Relaxed surfaces of CaCu3Pt2Ru2O12 (Pmmn)

Miller indices refer to the conventional cell with roughly a = 7.5 Å, b = 7.5 Å, c = 7.5 Å. A slab's termination, or an adsorbate's site, needn't be the most stable one. Unless it was free, the lattice is the bulk crystal's, which may come from another functional.

A (001) slab (4 Ca, 12 Cu, 48 O, 8 Pt and 8 Ru atoms, net moment 9.6 μB), relaxed in r2SCAN with the first 40 atoms held:
80
Lattice="7.4585 0 0 0 7.453 0 0 0 28.6835" pbc="T T F"
Ca 0 0.027 6.221
O 2.302 1.109 6.327
O 5.156 1.109 6.327
O 2.433 6.02 6.262
O 5.025 6.02 6.262
Cu 3.729 7.376 6.316
Cu 3.729 4.485 6.469
Cu 0 3.724 6.995
O 0 1.931 7.363
O 2.258 3.7 7.448
O 5.201 3.7 7.448
O 0 5.528 7.356
Pt 1.905 1.786 8.143
Pt 5.554 1.786 8.143
Pt 1.876 5.624 8.172
Pt 5.582 5.624 8.172
O 1.43 7.444 8.83
O 6.028 7.444 8.83
O 3.729 1.554 8.901
O 3.729 5.878 8.916
Ca 3.729 3.727 10.026
Cu 0 0 10.108
Cu 3.729 0 10.113
O 1.436 2.437 10.072
O 6.022 2.437 10.072
Cu 0 3.727 10.062
O 1.436 5.016 10.072
O 6.022 5.016 10.072
O 3.729 1.419 11.417
O 3.729 6.034 11.417
O 1.29 0 11.546
O 6.168 0 11.546
Ru 1.865 1.863 11.928
Ru 5.594 1.863 11.928
Ru 1.865 5.59 11.928
Ru 5.594 5.59 11.928
O 2.439 3.727 12.311
O 5.02 3.727 12.311
O 0 2.308 12.44
O 0 5.145 12.44
Cu 0 3.726 13.744
Ca 0 0 13.822
Cu 3.729 0.005 13.785
O 2.302 1.289 13.782
O 5.156 1.289 13.782
Cu 3.729 3.721 13.751
O 2.3 6.171 13.78
O 5.159 6.171 13.78
O 0 2.245 14.996
O 0 5.208 14.989
O 2.459 3.724 15.193
O 5 3.724 15.193
Pt 1.874 1.846 15.673
Pt 5.584 1.846 15.673
Pt 1.881 5.605 15.661
Pt 5.577 5.605 15.661
O 1.265 7.452 16.146
O 6.194 7.452 16.146
O 3.729 1.48 16.412
O 3.729 5.973 16.405
O 1.455 2.486 17.53
O 6.004 2.486 17.53
Cu 0 3.723 17.453
O 1.396 5.012 17.515
O 6.062 5.012 17.515
Ca 3.729 3.703 17.572
Cu 0 7.439 17.625
Cu 3.729 0.014 17.725
O 3.729 5.996 19.025
O 1.388 7.427 18.971
O 6.07 7.427 18.971
O 3.729 1.466 19.065
Ru 1.793 5.53 19.331
Ru 5.665 5.53 19.331
Ru 1.773 1.903 19.369
Ru 5.685 1.903 19.369
O 2.28 3.74 19.744
O 5.178 3.74 19.744
O 0 2.107 19.893
O 0 5.263 19.902

A (001) slab (4 Ca, 12 Cu, 48 O, 8 Pt and 8 Ru atoms, net moment 9.4 μB), relaxed in r2SCAN with the first 40 atoms held:
80
Lattice="7.4585 0 0 0 7.453 0 0 0 28.6835" pbc="T T F"
O 0 2.106 6.296
O 0 5.277 6.273
O 2.28 3.744 6.434
O 5.178 3.744 6.434
Ru 1.775 1.904 6.817
Ru 5.684 1.904 6.817
Ru 1.794 5.535 6.848
Ru 5.664 5.535 6.848
O 3.729 1.473 7.157
O 3.729 5.993 7.192
O 1.389 7.431 7.216
O 6.07 7.431 7.216
Cu 3.729 0.015 8.501
Ca 3.729 3.705 8.607
Cu 0 7.443 8.564
O 1.457 2.495 8.653
O 6.002 2.495 8.653
Cu 0 3.723 8.713
O 1.391 5.009 8.658
O 6.067 5.009 8.658
O 3.729 1.479 9.836
O 3.729 5.974 9.836
O 1.273 0 10.037
O 6.186 0 10.037
Pt 1.865 1.863 10.513
Pt 5.594 1.863 10.513
Pt 1.865 5.59 10.513
Pt 5.594 5.59 10.513
O 2.457 3.727 10.989
O 5.002 3.727 10.989
O 0 2.247 11.19
O 0 5.206 11.19
Ca 0 0 12.352
Cu 3.729 0 12.389
O 2.293 1.289 12.399
O 5.166 1.289 12.399
Cu 0 3.727 12.44
Cu 3.729 3.727 12.435
O 2.293 6.164 12.399
O 5.166 6.164 12.399
O 0 5.142 13.74
O 0 2.328 13.765
O 2.442 3.72 13.879
O 5.017 3.72 13.879
Ru 1.856 1.86 14.26
Ru 5.602 1.86 14.26
Ru 1.856 5.585 14.251
Ru 5.602 5.585 14.251
O 1.274 0.001 14.585
O 6.185 0.001 14.585
O 3.729 6.028 14.735
O 3.729 1.403 14.751
Ca 3.729 3.68 16.012
Cu 0 7.437 16.021
Cu 3.729 7.425 16.049
Cu 0 3.699 16.132
O 1.407 5.014 16.12
O 6.051 5.014 16.12
O 1.457 2.435 16.15
O 6.002 2.435 16.15
O 3.729 5.814 17.24
O 3.729 1.538 17.278
O 1.463 7.418 17.303
O 5.996 7.418 17.303
Pt 1.908 1.751 18.047
Pt 5.551 1.751 18.047
Pt 1.879 5.601 18.005
Pt 5.579 5.601 18.005
O 0 1.89 18.822
O 2.198 3.667 18.785
O 5.26 3.667 18.785
O 0 5.516 18.82
Cu 0 3.698 19.184
Cu 3.729 4.442 19.706
O 2.302 1.065 19.862
O 5.157 1.065 19.862
O 2.439 5.989 19.913
O 5.02 5.989 19.913
Cu 3.729 7.338 19.869
Ca 0 7.45 19.985

A (001) slab with H2O added as an adsorbate (4 Ca, 12 Cu, 2 H, 49 O, 8 Pt and 8 Ru atoms, net moment 9.8 μB), relaxed in r2SCAN with the first 40 atoms held:
83
Lattice="0 7.453 0 -7.4585 0 0 0 0 28.6835" pbc="T T F"
Ca 0 0.027 6.221
O -5.156 1.109 6.327
O -2.302 1.109 6.327
O -5.025 6.02 6.262
O -2.433 6.02 6.262
Cu -3.729 7.376 6.316
Cu -3.729 4.485 6.469
Cu 0 3.724 6.995
O 0 1.931 7.363
O -5.201 3.7 7.448
O -2.258 3.7 7.448
O 0 5.528 7.356
Pt -5.554 1.786 8.143
Pt -1.905 1.786 8.143
Pt -5.582 5.624 8.172
Pt -1.876 5.624 8.172
O -6.028 7.444 8.83
O -1.43 7.444 8.83
O -3.729 1.554 8.901
O -3.729 5.878 8.916
Ca -3.729 3.727 10.026
Cu -3.729 0 10.113
Cu 0 0 10.108
O -6.022 2.437 10.072
O -1.436 2.437 10.072
Cu 0 3.727 10.062
O -6.022 5.016 10.072
O -1.436 5.016 10.072
O -3.729 1.419 11.417
O -3.729 6.034 11.417
O -6.168 0 11.546
O -1.29 0 11.546
Ru -5.594 1.863 11.928
Ru -1.865 1.863 11.928
Ru -5.594 5.59 11.928
Ru -1.865 5.59 11.928
O -5.02 3.727 12.311
O -2.439 3.727 12.311
O 0 2.308 12.44
O 0 5.145 12.44
Cu -0.029 3.724 13.748
Cu -3.719 0.003 13.791
O -5.116 1.32 13.784
O -2.263 1.256 13.792
Cu -3.707 3.721 13.756
O -5.161 6.179 13.782
O -2.3 6.164 13.786
Ca -7.45 7.45 13.792
O -7.448 2.228 14.991
O -2.245 3.729 14.999
O -7.442 5.214 14.988
O -4.868 3.716 15.303
Pt -5.581 1.838 15.67
Pt -1.87 1.861 15.684
Pt -5.571 5.591 15.667
Pt -1.866 5.605 15.669
O -6.3 7.438 16.045
O -1.459 0.013 16.349
O -3.734 1.497 16.42
O -3.719 5.958 16.405
O -6.148 2.337 17.535
O -1.514 2.576 17.536
Cu -7.435 3.729 17.479
O -5.943 4.921 17.522
O -1.276 5.103 17.526
Ca -3.759 3.714 17.627
Cu -0.021 7.431 17.63
Cu -3.686 0.004 17.713
O -6.051 7.398 18.918
O -3.701 5.976 19.013
O -3.705 1.436 19.063
O -1.346 7.436 19.056
Ru -5.658 1.86 19.346
Ru -1.771 5.532 19.333
Ru -1.746 1.911 19.369
Ru -5.625 5.531 19.365
O -5.117 3.682 19.72
O -2.251 3.751 19.759
O -7.422 2.106 19.94
O -7.432 5.24 19.962
O -5.403 5.853 21.512
H -6.35 5.685 21.668
H -4.959 5.027 21.752

A (001) slab with H2O added as an adsorbate (4 Ca, 12 Cu, 2 H, 49 O, 8 Pt and 8 Ru atoms, net moment 9.3 μB), relaxed in r2SCAN with the first 40 atoms held:
83
Lattice="0 7.453 0 -7.4585 0 0 0 0 28.6835" pbc="T T F"
O 0 2.106 6.296
O 0 5.277 6.273
O -5.178 3.744 6.434
O -2.28 3.744 6.434
Ru -5.684 1.904 6.817
Ru -1.775 1.904 6.817
Ru -5.664 5.535 6.848
Ru -1.794 5.535 6.848
O -3.729 1.473 7.157
O -3.729 5.993 7.192
O -6.07 7.431 7.216
O -1.389 7.431 7.216
Cu -3.729 0.015 8.501
Ca -3.729 3.705 8.607
Cu 0 7.443 8.564
O -6.002 2.495 8.653
O -1.457 2.495 8.653
Cu 0 3.723 8.713
O -6.067 5.009 8.658
O -1.391 5.009 8.658
O -3.729 1.479 9.836
O -3.729 5.974 9.836
O -6.186 0 10.037
O -1.273 0 10.037
Pt -5.594 1.863 10.513
Pt -1.865 1.863 10.513
Pt -5.594 5.59 10.513
Pt -1.865 5.59 10.513
O -5.002 3.727 10.989
O -2.457 3.727 10.989
O 0 2.247 11.19
O 0 5.206 11.19
Cu -3.729 0 12.389
Ca 0 0 12.352
O -5.166 1.289 12.399
O -2.293 1.289 12.399
Cu -3.729 3.727 12.435
Cu 0 3.727 12.44
O -5.166 6.164 12.399
O -2.293 6.164 12.399
O -7.457 5.141 13.74
O 0 2.327 13.763
O -5.014 3.72 13.881
O -2.443 3.72 13.883
Ru -5.602 1.858 14.26
Ru -1.856 1.858 14.261
Ru -5.6 5.587 14.252
Ru -1.855 5.585 14.253
O -6.191 0.001 14.587
O -1.267 0.001 14.576
O -3.728 1.404 14.75
O -3.728 6.032 14.739
Ca -3.725 3.689 16.01
Cu -0.01 7.443 16.026
Cu -0.002 3.699 16.135
O -6.047 5.007 16.12
O -1.405 5.017 16.125
Cu -3.727 7.434 16.052
O -6.012 2.43 16.152
O -1.447 2.427 16.161
O -3.735 5.816 17.244
O -3.733 1.57 17.272
O -5.986 7.422 17.29
O -1.52 7.424 17.265
Pt -5.558 1.759 18.042
Pt -5.591 5.603 17.999
Pt -1.882 5.617 18.012
Pt -1.909 1.751 18.051
O -0.006 1.844 18.846
O -5.283 3.676 18.788
O -2.166 3.677 18.807
O -0.009 5.515 18.826
Cu -0.011 3.676 19.151
Cu -3.735 4.44 19.704
O -5.125 1.118 19.872
O -2.405 1.126 19.863
O -5.052 6.016 19.917
O -2.476 6.003 19.9
Cu -3.753 7.351 19.867
Ca -7.121 7.406 20.12
H -1.571 1.197 21.172
O -0.852 0.99 21.86
H -0.669 1.802 22.336

A (001) slab with NH3 added as an adsorbate (4 Ca, 12 Cu, 3 H, 1 N, 48 O, 8 Pt and 8 Ru atoms, net moment 9.8 μB), relaxed in r2SCAN with the first 40 atoms held:
84
Lattice="0 7.453 0 -7.4585 0 0 0 0 28.6835" pbc="T T F"
Ca 0 0.027 6.221
O -5.156 1.109 6.327
O -2.302 1.109 6.327
O -5.025 6.02 6.262
O -2.433 6.02 6.262
Cu -3.729 7.376 6.316
Cu -3.729 4.485 6.469
Cu 0 3.724 6.995
O 0 1.931 7.363
O -5.201 3.7 7.448
O -2.258 3.7 7.448
O 0 5.528 7.356
Pt -5.554 1.786 8.143
Pt -1.905 1.786 8.143
Pt -5.582 5.624 8.172
Pt -1.876 5.624 8.172
O -6.028 7.444 8.83
O -1.43 7.444 8.83
O -3.729 1.554 8.901
O -3.729 5.878 8.916
Ca -3.729 3.727 10.026
Cu -3.729 0 10.113
Cu 0 0 10.108
O -6.022 2.437 10.072
O -1.436 2.437 10.072
Cu 0 3.727 10.062
O -6.022 5.016 10.072
O -1.436 5.016 10.072
O -3.729 1.419 11.417
O -3.729 6.034 11.417
O -6.168 0 11.546
O -1.29 0 11.546
Ru -5.594 1.863 11.928
Ru -1.865 1.863 11.928
Ru -5.594 5.59 11.928
Ru -1.865 5.59 11.928
O -5.02 3.727 12.311
O -2.439 3.727 12.311
O 0 2.308 12.44
O 0 5.145 12.44
Ca -7.446 0.001 13.801
Cu -3.722 0.006 13.788
O -5.128 1.313 13.781
O -2.272 1.263 13.786
Cu -3.71 3.722 13.755
Cu -0.032 3.728 13.75
O -5.16 6.176 13.782
O -2.298 6.17 13.789
O -7.455 2.234 14.993
O -2.252 3.727 14.997
O -7.444 5.225 14.987
O -4.879 3.723 15.297
Pt -5.591 1.852 15.675
Pt -1.878 1.853 15.675
Pt -5.567 5.601 15.666
Pt -1.872 5.605 15.674
O -6.285 7.451 16.071
O -1.441 0.009 16.345
O -3.742 1.482 16.406
O -3.723 5.948 16.423
O -6.065 2.423 17.534
O -1.538 2.552 17.52
Cu -7.449 3.712 17.468
O -6.017 4.978 17.523
O -1.317 5.057 17.524
Cu -7.45 0 17.646
Ca -3.806 3.664 17.648
Cu -3.699 0.009 17.717
O -3.705 6.017 19.049
O -6.049 7.415 18.998
O -3.69 1.457 19.054
O -1.318 7.425 19.055
Ru -1.761 1.896 19.348
Ru -5.658 5.524 19.339
Ru -1.778 5.529 19.331
Ru -5.668 1.866 19.451
O -2.318 3.757 19.748
O -5.171 3.745 19.781
O -0.03 2.129 19.941
O -7.454 5.239 19.93
H -4.503 0.748 21.527
N -5.194 1.488 21.467
H -4.793 2.35 21.828
H -6.01 1.241 22.016
